Relaxed structures: Fm-3m Au(110) on R3c BaB2O4(11-20)

15 cells of Au(110) on 2 of BaB2O4(11-20), with [2-2-1] along [0001]; the film is strained by +0.9% and −0.4% in the plane and −0.1% along its normal. The learned potential PET-MAD placed the film on the substrate, for up to three pairs of terminations. DFT then relaxed up to 6 Å on each side of the interface, with the rest of the substrate held and the rest of the film rigid, and the same atoms of each slab alone.

The interface (Au120B72Ba36O144), relaxed in r2SCAN+rVV10:
372
Lattice="6.1898 10.797 0 -10.4925 10.797 0 0 0 43.2" pbc="T T F"
O -2.763 8.431 6.729
O -4.915 19.228 6.729
O -8.96 10.647 7.118
O -0.618 10.647 7.118
Ba -0.636 7.103 7.162
Ba -2.788 17.9 7.162
O -2.817 5.43 7.431
O -4.969 16.227 7.431
Ba -1.835 3.115 7.461
Ba -3.987 13.912 7.461
Ba -6.486 10.385 7.77
Ba 1.855 10.385 7.77
O -6.41 13.039 7.795
O 1.931 13.039 7.795
O -4.934 6.454 8.04
O 3.407 6.454 8.04
B -2.946 8.79 7.952
O -8.438 14.35 7.978
O -0.097 14.35 7.978
B -5.097 19.587 7.952
B -9.361 11.145 8.248
B -1.02 11.145 8.248
O 0.046 4.83 8.277
B -3.698 5.866 8.316
O -2.105 15.627 8.277
B -5.85 16.663 8.316
O 0.004 1.175 8.482
O -4.024 9.533 8.477
O 4.317 9.533 8.477
O -2.148 11.972 8.482
B -7.313 13.713 8.495
B 1.028 13.714 8.495
O -6.798 7.83 8.685
O 1.543 7.83 8.685
B 1.162 4.283 8.754
B -0.99 15.08 8.754
B -5.698 7.137 8.977
B 2.643 7.137 8.977
O -2.012 8.364 8.969
O -4.163 19.161 8.969
O -8.561 10.883 9.418
O -0.22 10.883 9.418
B -0.314 1.725 9.737
O -3.386 5.728 9.7
B -2.465 12.522 9.737
O -5.538 16.525 9.7
B -4.205 9.82 9.838
B 4.137 9.82 9.838
O -1.377 2.502 9.903
O -3.528 13.299 9.903
O -7.165 13.799 9.899
O 1.176 13.799 9.899
O 1.417 4.383 10.146
O -0.735 15.18 10.146
O -5.335 10.383 10.242
O 3.006 10.383 10.242
O -5.234 7.092 10.327
O 3.107 7.092 10.327
B -2.088 8.663 10.322
B -4.239 19.46 10.322
B -4.087 6.38 10.735
O -3.167 9.483 10.713
O 5.174 9.483 10.713
B -8.776 11.442 10.673
B -0.435 11.442 10.673
B -6.239 17.177 10.735
O 0.563 1.45 10.783
O -1.588 12.247 10.783
B -8.042 14.468 10.773
B 0.299 14.468 10.773
Ba -1.052 5.355 11.12
Ba -3.204 16.152 11.12
O -1.251 8.177 11.221
O -3.402 18.974 11.221
Ba -7.062 8.723 11.618
Ba 1.279 8.723 11.618
O -7.999 11.244 11.716
O 0.342 11.244 11.716
Ba -5.52 12.621 11.673
Ba 2.821 12.621 11.673
O -3.634 6.327 11.977
O -5.785 17.124 11.977
O -7.867 14.381 12.084
O 0.474 14.381 12.084
O -1.545 3.584 12.946
O -3.696 14.381 12.946
O 0.537 6.327 13.053
O -1.615 17.124 13.053
Ba 0.788 1.935 13.365
Ba -2.918 8.841 13.415
Ba -1.364 12.732 13.365
Ba -5.069 19.638 13.415
O -3.979 11.307 13.539
O 4.362 11.307 13.539
Ba 3.068 5.41 13.898
O -5.405 8.188 13.868
O 2.936 8.188 13.868
Ba 0.917 16.207 13.898
B -1.726 3.793 14.236
B -3.877 14.59 14.236
B 0.094 6.498 14.284
O -7.361 9.452 14.293
O 0.98 9.452 14.293
O -5.965 12.332 14.349
O 2.376 12.332 14.349
B -2.057 17.295 14.284
O -1.105 7.154 14.605
B -4.736 11.658 14.561
B 3.605 11.658 14.561
O -3.256 17.951 14.605
B -6.216 8.758 14.739
B 2.125 8.758 14.739
O -9.466 10.516 14.726
O -1.125 10.516 14.726
O -2.831 4.464 14.77
O -4.982 15.261 14.77
B -8.339 9.975 15.145
B 0.003 9.975 15.145
O -0.794 3.296 15.171
O -7.879 13.543 15.162
O 0.463 13.543 15.162
O -2.945 14.093 15.171
O 0.848 6.035 15.392
B -6.787 12.833 15.371
B 1.555 12.833 15.371
O -1.303 16.832 15.392
B -1.54 7.435 15.925
O -4.398 11.433 15.905
O 3.943 11.433 15.905
B -3.692 18.232 15.925
O -2.632 8.144 16.135
O -6.04 8.695 16.125
O 2.301 8.695 16.125
O -4.784 18.941 16.135
B -3.092 4.576 16.151
B -5.244 15.373 16.151
O -8.077 9.862 16.527
O 0.264 9.862 16.527
B -0.97 3.36 16.558
O -4.22 5.117 16.571
B -3.121 14.156 16.558
O -6.371 15.914 16.571
B 0.51 6.259 16.736
O -6.351 12.553 16.691
O 1.99 12.553 16.691
B -1.641 17.056 16.736
O -0.719 6.933 16.948
O -2.871 17.73 16.948
O -2.115 4.053 17.004
B -5.152 11.896 17.013
B 3.189 11.896 17.013
O -4.266 14.85 17.004
B -6.972 9.191 17.061
B 1.369 9.191 17.061
O -0.159 2.789 17.428
Ba -2.178 10.808 17.398
Ba 6.163 10.808 17.398
O -2.31 13.586 17.428
O 1.267 5.908 17.757
O -0.884 16.705 17.757
Ba -4.459 7.334 17.932
Ba 3.882 7.334 17.932
Ba -8.164 14.24 17.882
Ba 0.177 14.24 17.882
O -4.71 11.726 18.244
O 3.632 11.726 18.244
O -6.791 8.982 18.351
O 1.55 8.982 18.351
O -2.621 8.982 19.213
O -4.772 19.779 19.213
O -8.88 11.726 19.32
O -0.539 11.726 19.32
Ba -0.265 7.381 19.64
Ba -2.504 18.033 19.614
Ba -1.792 3.447 19.685
Ba -4.009 14.119 19.66
O -5.07 16.637 19.729
O -2.776 5.918 19.778
O -6.507 13.559 20.036
O 1.838 13.688 20.046
Ba -6.348 10.746 20.184
Ba 2.047 10.822 20.166
O -4.877 6.699 20.546
B -2.762 9.199 20.51
O -0.246 14.737 20.535
B -4.934 19.943 20.517
O 2.177 4.21 20.553
O 3.567 7.056 20.582
B -9.326 11.862 20.562
B -0.962 11.9 20.564
B -5.84 16.964 20.745
B -3.565 6.232 20.785
O 0.096 1.904 20.921
O -2.251 12.354 20.908
B -7.293 14.117 20.936
B 1.021 14.247 20.92
O 0.042 5.188 21.024
O -2.332 15.786 21.03
O -3.954 9.638 21.09
O 4.612 9.999 21.09
O -6.779 7.96 21.301
B 1.147 4.584 21.423
O 1.684 8.274 21.396
O -1.712 8.914 21.39
B -1.157 15.322 21.419
O -4.132 19.226 21.418
B -5.678 7.271 21.539
B 2.677 7.426 21.593
O -8.697 11.205 21.647
O -0.112 11.65 21.673
O -5.679 16.467 22.042
O -3.173 6.176 22.128
B -0.42 2.016 22.245
B -2.65 12.657 22.24
O -7.218 13.813 22.287
O 1.331 14.401 22.262
O -3.806 13.286 22.448
O -1.472 2.806 22.456
B -4.127 9.717 22.495
B 4.298 9.94 22.469
O 1.321 4.281 22.788
B -1.897 8.734 22.786
O -0.807 15.356 22.78
B -4.316 19.199 22.82
O 2.91 6.868 22.87
O -5.246 7.065 22.864
O -5.283 10.208 22.935
O 3.208 10.586 22.877
B -9.079 11.385 23.009
B -0.499 11.803 23.03
B -6.517 16.799 23.143
O 0.233 1.285 23.23
B -4.016 6.513 23.225
B 0.394 14.808 23.242
O 5.085 9.135 23.288
O -3.098 9.243 23.294
O -1.764 12.321 23.258
B -8.145 14.262 23.261
O -0.971 8.094 23.48
Ba -3.524 15.84 23.532
Ba -1.067 5.412 23.564
O -3.48 18.477 23.555
Ba -7.198 8.559 23.918
Ba 1.408 8.981 24
O -8.278 10.89 23.953
O 0.374 11.472 23.984
Ba -5.804 12.404 24.097
Ba 2.732 12.848 24.053
O -6.209 16.256 24.303
O -3.606 6.28 24.449
O -7.996 13.804 24.469
O 0.736 14.571 24.477
Au 3.233 5.776 26.293
Au -4.796 7.068 26.257
Au -4.302 10 26.426
Au -8.499 10.705 26.389
Au 0.067 11.94 26.399
Au 3.862 8.584 26.474
Au 4.343 11.372 26.536
Au -3.744 12.859 26.543
Au -2.88 18.505 26.52
Au -1.39 3.469 26.556
Au -0.924 6.361 26.627
Au -0.502 9.135 26.611
Au -7.954 13.652 26.608
Au 0.686 14.962 26.576
Au -3.219 15.644 26.652
Au -6.619 8.85 27.488
Au 1.494 7.455 27.649
Au 1.957 10.271 27.657
Au -6.121 11.738 27.678
Au 2.475 13.104 27.725
Au -0.954 16.87 27.706
Au 0.875 4.66 27.814
Au -3.182 5.22 27.826
Au -5.577 14.623 27.762
Au 0.334 1.686 27.87
Au -2.721 8.12 27.871
Au -2.131 10.996 27.878
Au -1.502 13.833 27.876
Au -5.051 17.465 27.855
Au -4.438 20.385 27.858
Au 3.164 5.632 29.196
Au -4.961 7.082 29.211
Au -8.313 10.624 29.203
Au 0.253 12.05 29.235
Au 3.704 8.525 29.318
Au -4.427 9.953 29.307
Au -7.84 13.534 29.292
Au 0.745 14.984 29.282
Au -2.71 18.575 29.335
Au -1.401 3.468 29.382
Au -0.886 6.357 29.409
Au -0.287 9.189 29.371
Au 4.243 11.385 29.362
Au -3.853 12.822 29.378
Au -3.263 15.699 29.415
Au 0.384 1.644 30.731
Au 0.916 4.545 30.721
Au -3.195 5.273 30.728
Au 1.458 7.402 30.698
Au -2.659 8.155 30.733
Au -6.646 8.86 30.7
Au 1.966 10.305 30.71
Au -2.061 11.014 30.732
Au -6.134 11.732 30.715
Au 2.477 13.183 30.706
Au -1.503 13.881 30.738
Au -5.604 14.638 30.715
Au -0.969 16.791 30.714
Au -5.059 17.509 30.729
Au -4.468 20.384 30.727
Au -1.403 3.463 32.184
Au 3.172 5.622 32.184
Au -0.864 6.342 32.184
Au -4.9 7.062 32.184
Au 3.71 8.501 32.184
Au -0.326 9.221 32.184
Au -4.362 9.941 32.184
Au -8.398 10.661 32.184
Au 4.249 11.381 32.184
Au 0.213 12.1 32.184
Au -3.823 12.82 32.184
Au -7.859 13.54 32.184
Au 0.751 14.98 32.184
Au -3.285 15.699 32.184
Au -2.746 18.579 32.184
Au 0.345 1.664 33.594
Au 0.883 4.543 33.594
Au -3.153 5.263 33.594
Au 1.422 7.422 33.594
Au -2.614 8.142 33.594
Au -6.65 8.862 33.594
Au 1.96 10.301 33.594
Au -2.076 11.021 33.594
Au -6.112 11.741 33.594
Au 2.499 13.181 33.594
Au -1.537 13.9 33.594
Au -5.573 14.62 33.594
Au -0.999 16.78 33.594
Au -5.035 17.499 33.594
Au -4.496 20.379 33.594
Au -1.403 3.458 35.176
Au 3.171 5.617 35.176
Au -0.865 6.337 35.176
Au -4.901 7.057 35.176
Au 3.71 8.496 35.176
Au -0.326 9.216 35.176
Au -4.362 9.936 35.176
Au -8.398 10.656 35.176
Au 4.248 11.375 35.176
Au 0.212 12.095 35.176
Au -3.824 12.815 35.176
Au -7.86 13.535 35.176
Au 0.751 14.974 35.176
Au -3.285 15.694 35.176
Au -2.747 18.573 35.176
Au 0.348 1.656 36.429
Au 0.886 4.535 36.429
Au -3.15 5.255 36.429
Au 1.425 7.415 36.429
Au -2.611 8.134 36.429
Au -6.647 8.854 36.429
Au 1.963 10.294 36.429
Au -2.073 11.014 36.429
Au -6.109 11.733 36.429
Au 2.501 13.173 36.429
Au -1.535 13.893 36.429
Au -5.57 14.613 36.429
Au -0.996 16.772 36.429
Au -5.032 17.492 36.429
Au -4.494 20.371 36.429

The strained slab of Fm-3m Au(110) alone (Au120), relaxed in r2SCAN+rVV10:
120
Lattice="6.1898 10.797 0 -10.4925 10.797 0 0 0 23.04" pbc="T T F"
Au -1.408 3.461 6.587
Au 3.168 5.623 6.589
Au -0.868 6.343 6.587
Au -4.903 7.062 6.587
Au 3.705 8.502 6.587
Au -0.332 9.223 6.588
Au -4.364 9.942 6.588
Au -8.403 10.661 6.586
Au 4.243 11.383 6.587
Au 0.207 12.1 6.588
Au -3.828 12.821 6.589
Au -7.863 13.54 6.587
Au 0.748 14.982 6.587
Au -3.293 15.7 6.587
Au -2.753 18.583 6.586
Au 0.342 1.665 7.837
Au 0.88 4.543 7.834
Au -3.155 5.263 7.836
Au 1.418 7.424 7.835
Au -2.618 8.142 7.837
Au -6.653 8.862 7.834
Au 1.957 10.303 7.836
Au -2.08 11.024 7.841
Au -6.115 11.74 7.836
Au 2.493 13.182 7.837
Au -1.541 13.904 7.834
Au -5.578 14.62 7.84
Au -1.005 16.782 7.831
Au -5.038 17.502 7.837
Au -4.502 20.382 7.837
Au -1.408 3.47 9.404
Au 3.166 5.63 9.404
Au -0.87 6.349 9.403
Au -4.907 7.069 9.403
Au 3.704 8.509 9.404
Au -0.331 9.228 9.404
Au -4.369 9.948 9.404
Au -8.403 10.668 9.403
Au 4.242 11.389 9.404
Au 0.207 12.109 9.404
Au -3.828 12.828 9.405
Au -7.866 13.548 9.404
Au 0.744 14.988 9.403
Au -3.29 15.708 9.403
Au -2.752 18.586 9.403
Au 0.34 1.672 10.79
Au 0.878 4.552 10.79
Au -3.158 5.271 10.79
Au 1.417 7.431 10.79
Au -2.62 8.15 10.79
Au -6.656 8.87 10.79
Au 1.955 10.31 10.79
Au -2.081 11.029 10.791
Au -6.117 11.75 10.79
Au 2.494 13.19 10.79
Au -1.542 13.91 10.79
Au -5.578 14.629 10.791
Au -1.004 16.788 10.789
Au -5.039 17.508 10.79
Au -4.501 20.387 10.79
Au -1.41 3.473 12.263
Au 3.165 5.632 12.263
Au -0.871 6.352 12.263
Au -4.907 7.072 12.263
Au 3.703 8.512 12.263
Au -0.333 9.231 12.263
Au -4.369 9.951 12.263
Au -8.405 10.671 12.263
Au 4.242 11.391 12.263
Au 0.206 12.111 12.263
Au -3.83 12.83 12.263
Au -7.866 13.55 12.263
Au 0.744 14.99 12.263
Au -3.292 15.71 12.263
Au -2.753 18.589 12.263
Au 0.338 1.674 13.673
Au 0.876 4.553 13.673
Au -3.16 5.273 13.673
Au 1.415 7.432 13.673
Au -2.621 8.152 13.673
Au -6.657 8.872 13.673
Au 1.953 10.312 13.673
Au -2.083 11.031 13.673
Au -6.119 11.751 13.673
Au 2.492 13.191 13.673
Au -1.544 13.911 13.673
Au -5.58 14.63 13.673
Au -1.006 16.79 13.673
Au -5.042 17.509 13.673
Au -4.503 20.389 13.673
Au -1.41 3.468 15.255
Au 3.164 5.627 15.255
Au -0.872 6.347 15.255
Au -4.908 7.067 15.255
Au 3.703 8.506 15.255
Au -0.333 9.226 15.255
Au -4.369 9.946 15.255
Au -8.405 10.666 15.255
Au 4.241 11.386 15.255
Au 0.205 12.105 15.255
Au -3.831 12.825 15.255
Au -7.867 13.545 15.255
Au 0.744 14.985 15.255
Au -3.292 15.704 15.255
Au -2.754 18.584 15.255
Au 0.341 1.666 16.508
Au 0.879 4.545 16.508
Au -3.157 5.265 16.508
Au 1.418 7.425 16.508
Au -2.618 8.144 16.508
Au -6.654 8.864 16.508
Au 1.956 10.304 16.508
Au -2.08 11.024 16.508
Au -6.116 11.743 16.508
Au 2.494 13.183 16.508
Au -1.542 13.903 16.508
Au -5.577 14.623 16.508
Au -1.003 16.782 16.508
Au -5.039 17.502 16.508
Au -4.5 20.381 16.508
